Relaxed surfaces of SiC (P63mc)

Miller indices refer to the conventional cell with roughly a = 3.1 Å, c = 5.0 Å. A slab's termination, or an adsorbate's site, needn't be the most stable one. Unless it was free, the lattice is the bulk crystal's, which may come from another functional.

A (10-10) slab (12 C and 12 Si atoms), relaxed in r2SCAN:
24
Lattice="3.0754 0 0 0 5.048 0 0 0 27.9246" pbc="T T F"
C 1.538 1.833 6.954
Si 1.538 0.113 7.107
Si 0 2.474 7.678
C 0 4.363 7.712
Si 0 0.022 9.543
C 0 1.907 9.53
Si 1.538 2.521 10.406
C 1.538 4.423 10.404
Si 1.538 0.011 12.188
C 1.538 1.905 12.193
Si 0 2.53 13.076
C 0 4.428 13.069
Si 0 0.006 14.849
C 0 1.904 14.855
Si 1.538 2.535 15.736
C 1.538 4.429 15.731
C 1.538 1.899 17.52
Si 1.538 5.045 17.518
Si 0 2.546 18.381
C 0 4.431 18.395
C 0 1.839 20.212
Si 0 4.998 20.247
Si 1.538 2.637 20.818
C 1.538 4.357 20.971

A (11-20) slab (14 C and 14 Si atoms), relaxed in r2SCAN:
28
Lattice="5.048 0 0 0 5.3267 0 0 0 22.9462" pbc="T T F"
C 1.822 0.866 6.897
C 4.346 4.461 6.897
Si 0.091 0.717 7.071
Si 2.615 4.61 7.071
Si 2.511 1.779 8.349
Si 5.035 3.548 8.349
C 4.401 1.792 8.382
C 1.877 3.535 8.382
Si 0.009 0.882 9.941
C 1.906 0.896 9.932
Si 2.533 4.445 9.941
C 4.43 4.43 9.932
Si 2.527 1.773 11.473
C 4.425 1.777 11.473
C 1.901 3.549 11.473
Si 0.003 3.553 11.473
Si 0.009 0.882 13.005
C 1.906 0.896 13.014
Si 2.533 4.445 13.005
C 4.43 4.43 13.014
Si 2.511 1.779 14.597
C 4.401 1.792 14.565
C 1.877 3.535 14.565
Si 5.035 3.548 14.597
Si 0.091 0.717 15.875
Si 2.615 4.61 15.875
C 1.822 0.866 16.049
C 4.346 4.461 16.049

A (21-30) slab (22 C and 22 Si atoms), relaxed in r2SCAN:
44
Lattice="5.048 0 0 0 8.1367 0 0 0 24.1221" pbc="T T F"
C 1.816 6.367 6.893
Si 0.09 6.249 7.084
C 4.34 4.668 7.234
Si 2.609 4.852 7.378
C 1.846 1.139 7.948
Si 0.121 1.087 8.108
Si 2.488 7.585 8.111
C 4.378 7.573 8.133
Si 5.035 4.048 8.827
C 1.875 4.04 8.865
Si 2.507 2.307 9.175
C 4.395 2.328 9.21
Si 0.017 6.957 9.886
C 1.911 6.969 9.871
Si 2.53 5.232 10.217
C 4.428 5.215 10.207
Si 0.015 1.744 10.905
C 1.906 1.752 10.896
Si 2.526 0.002 11.211
C 4.429 8.135 11.213
C 1.901 4.643 11.892
Si 0.005 4.652 11.889
Si 2.529 2.904 12.233
C 4.425 2.912 12.23
Si 0.002 7.553 12.911
C 1.905 7.557 12.909
Si 2.539 5.811 13.218
C 4.43 5.803 13.226
Si 0.006 2.323 13.905
C 1.904 2.341 13.915
Si 2.541 0.598 14.236
C 4.435 0.586 14.251
C 1.871 5.227 14.912
Si 5.031 5.248 14.947
Si 2.511 3.507 15.295
C 4.399 3.516 15.257
Si 2.645 6.468 16.014
C 1.854 8.12 15.989
Si 5.012 8.108 16.011
C 4.37 6.417 16.174
Si 0.085 2.704 16.744
C 1.816 2.887 16.889
Si 2.614 1.306 17.038
C 4.34 1.188 17.229
